Relaxed surfaces of GaAlO3 (C2/m)

Miller indices refer to the conventional cell with roughly a = 12.0 Å, b = 3.0 Å, c = 5.7 Å, beta = 104.1°. A slab's termination, or an adsorbate's site, needn't be the most stable one. Unless it was free, the lattice is the bulk crystal's, which may come from another functional.

A (100) slab with F added as an adsorbate (Al8FGa8O24, net moment 1 μB), relaxed in r2SCAN with the first 26 atoms held:
41
Lattice="-5.9087 0 0 -2.9543 -5.7239 0 0 0 23.83" pbc="T T F"
O -5.909 -5.591 5.763
O -2.954 -5.591 5.763
O -5.909 -3.182 5.78
O -2.954 -3.182 5.78
Al -7.386 -4.39 6.034
Al -4.432 -4.39 6.034
Ga -5.909 -1.521 6.617
Ga -2.954 -1.521 6.617
O -4.432 -1.508 7.73
O -1.477 -1.508 7.73
O -7.386 -4.41 7.837
O -4.432 -4.41 7.837
Ga -5.909 -4.376 8.904
Ga -2.954 -4.376 8.904
Al -4.432 -1.583 9.592
Al -1.477 -1.583 9.592
O -5.909 -2.75 9.72
O -2.954 -2.75 9.72
O -5.909 -0.278 9.791
O -2.954 -0.278 9.791
O -4.432 -1.39 11.539
O -1.477 -1.39 11.539
O -7.386 -4.641 11.61
O -4.432 -4.641 11.61
Al -5.909 -0.084 11.738
Al -2.954 -0.084 11.738
Ga -7.409 -3.015 12.455
Ga -4.408 -3.015 12.456
O -5.909 -2.987 13.479
O -2.954 -2.987 13.599
O -2.955 -0.203 13.572
O -5.909 -0.148 13.574
Ga -4.433 -0.164 14.679
Ga -1.477 -0.161 14.679
Al -5.907 -3.017 15.288
O -7.343 -4.232 15.48
O -4.477 -4.233 15.482
O -4.476 -1.805 15.506
O -1.435 -1.806 15.503
Al -2.957 -3.019 15.626
F -2.949 -3.04 17.328

A (100) slab with F added as an adsorbate (Al8FGa8O24, net moment 1 μB), relaxed in r2SCAN with the first 26 atoms held:
41
Lattice="-5.9087 0 0 -2.9543 -5.7239 0 0 0 23.83" pbc="T T F"
O -5.909 -5.591 5.763
O -2.954 -5.591 5.763
O -5.909 -3.182 5.78
O -2.954 -3.182 5.78
Al -7.386 -4.39 6.034
Al -4.432 -4.39 6.034
Ga -5.909 -1.521 6.617
Ga -2.954 -1.521 6.617
O -4.432 -1.508 7.73
O -1.477 -1.508 7.73
O -7.386 -4.41 7.837
O -4.432 -4.41 7.837
Ga -5.909 -4.376 8.904
Ga -2.954 -4.376 8.904
Al -4.432 -1.583 9.592
Al -1.477 -1.583 9.592
O -5.909 -2.75 9.72
O -2.954 -2.75 9.72
O -5.909 -0.278 9.791
O -2.954 -0.278 9.791
O -4.432 -1.39 11.539
O -1.477 -1.39 11.539
O -7.386 -4.641 11.61
O -4.432 -4.641 11.61
Al -5.909 -0.084 11.738
Al -2.954 -0.084 11.738
Ga -7.387 -3.015 12.412
Ga -4.431 -3.015 12.412
O -5.909 -3.002 13.474
O -2.955 -2.949 13.473
O -5.91 -0.159 13.639
O -2.955 -0.161 13.574
Ga -4.38 -0.149 14.783
Ga -1.531 -0.149 14.785
Al -5.91 -3.041 15.283
Al -2.954 -2.966 15.282
O -7.44 -4.147 15.482
O -4.379 -4.147 15.484
O -4.485 -1.865 15.509
O -1.424 -1.865 15.511
F -2.956 -0.139 16.249

A (100) slab with F added as an adsorbate (Al8FGa8O24, net moment 1 μB), relaxed in r2SCAN with the first 26 atoms held:
41
Lattice="-5.9087 0 0 -2.9543 -5.7239 0 0 0 23.83" pbc="T T F"
O -5.909 -5.591 5.763
O -2.954 -5.591 5.763
O -5.909 -3.182 5.78
O -2.954 -3.182 5.78
Al -7.386 -4.39 6.034
Al -4.432 -4.39 6.034
Ga -5.909 -1.521 6.617
Ga -2.954 -1.521 6.617
O -4.432 -1.508 7.73
O -1.477 -1.508 7.73
O -7.386 -4.41 7.837
O -4.432 -4.41 7.837
Ga -5.909 -4.376 8.904
Ga -2.954 -4.376 8.904
Al -4.432 -1.583 9.592
Al -1.477 -1.583 9.592
O -5.909 -2.75 9.72
O -2.954 -2.75 9.72
O -5.909 -0.278 9.791
O -2.954 -0.278 9.791
O -4.432 -1.39 11.539
O -1.477 -1.39 11.539
O -7.386 -4.641 11.61
O -4.432 -4.641 11.61
Al -5.909 -0.084 11.738
Al -2.954 -0.084 11.738
Ga -7.384 -3.018 12.415
Ga -4.432 -3.013 12.41
O -5.903 -2.958 13.485
O -2.958 -2.995 13.471
O -5.905 -0.156 13.588
O -2.96 -0.15 13.624
Ga -1.451 -0.17 14.724
Ga -4.462 -0.122 14.758
Al -2.93 -2.992 15.267
Al -5.989 -2.918 15.284
O -7.323 -4.166 15.511
O -4.441 -4.121 15.452
O -4.45 -1.826 15.541
O -1.565 -1.831 15.513
F -3.267 -5.648 16.385

A (100) slab with F added as an adsorbate (Al8FGa8O24, net moment 1 μB), relaxed in r2SCAN with the first 26 atoms held:
41
Lattice="-5.9087 0 0 -2.9543 -5.7239 0 0 0 23.83" pbc="T T F"
O -5.909 -5.591 5.763
O -2.954 -5.591 5.763
O -5.909 -3.182 5.78
O -2.954 -3.182 5.78
Al -7.386 -4.39 6.034
Al -4.432 -4.39 6.034
Ga -5.909 -1.521 6.617
Ga -2.954 -1.521 6.617
O -4.432 -1.508 7.73
O -1.477 -1.508 7.73
O -7.386 -4.41 7.837
O -4.432 -4.41 7.837
Ga -5.909 -4.376 8.904
Ga -2.954 -4.376 8.904
Al -4.432 -1.583 9.592
Al -1.477 -1.583 9.592
O -5.909 -2.75 9.72
O -2.954 -2.75 9.72
O -5.909 -0.278 9.791
O -2.954 -0.278 9.791
O -4.432 -1.39 11.539
O -1.477 -1.39 11.539
O -7.386 -4.641 11.61
O -4.432 -4.641 11.61
Al -5.909 -0.084 11.738
Al -2.954 -0.084 11.738
Ga -4.455 -3.008 12.448
Ga -7.361 -3.02 12.456
O -2.954 -2.994 13.49
O -5.906 -2.998 13.57
O -5.908 -0.17 13.587
O -2.965 -0.156 13.584
Ga -1.483 -0.047 14.637
Ga -4.435 -0.164 14.72
Al -3.009 -3.063 15.291
O -1.554 -1.759 15.43
O -7.45 -4.22 15.496
Al -5.898 -3.024 15.482
O -4.373 -1.812 15.513
O -4.435 -4.233 15.594
F -6.331 -2.522 17.118

A (100) slab with F added as an adsorbate (Al8FGa8O24, net moment 1 μB), relaxed in HSE06+D4 with the first 26 atoms held:
41
Lattice="-5.9087 0 0 -2.9543 -5.7239 0 0 0 23.83" pbc="T T F"
O -5.909 -5.591 5.763
O -2.954 -5.591 5.763
O -5.909 -3.182 5.78
O -2.954 -3.182 5.78
Al -7.386 -4.39 6.034
Al -4.432 -4.39 6.034
Ga -5.909 -1.521 6.617
Ga -2.954 -1.521 6.617
O -4.432 -1.508 7.73
O -1.477 -1.508 7.73
O -7.386 -4.41 7.837
O -4.432 -4.41 7.837
Ga -5.909 -4.376 8.904
Ga -2.954 -4.376 8.904
Al -4.432 -1.583 9.592
Al -1.477 -1.583 9.592
O -5.909 -2.75 9.72
O -2.954 -2.75 9.72
O -5.909 -0.278 9.791
O -2.954 -0.278 9.791
O -4.432 -1.39 11.539
O -1.477 -1.39 11.539
O -7.386 -4.641 11.61
O -4.432 -4.641 11.61
Al -5.909 -0.084 11.738
Al -2.954 -0.084 11.738
Ga -7.41 -3.021 12.438
Ga -4.41 -3.008 12.427
O -5.908 -2.997 13.461
O -2.959 -2.996 13.54
O -5.9 -0.16 13.568
O -2.958 -0.175 13.573
Ga -1.473 -0.037 14.602
Ga -4.431 -0.165 14.691
Al -5.854 -3.069 15.252
Al -2.971 -3.025 15.428
O -1.392 -1.757 15.394
O -7.324 -4.219 15.459
O -4.495 -1.816 15.471
O -4.427 -4.23 15.559
F -2.495 -2.463 17.035
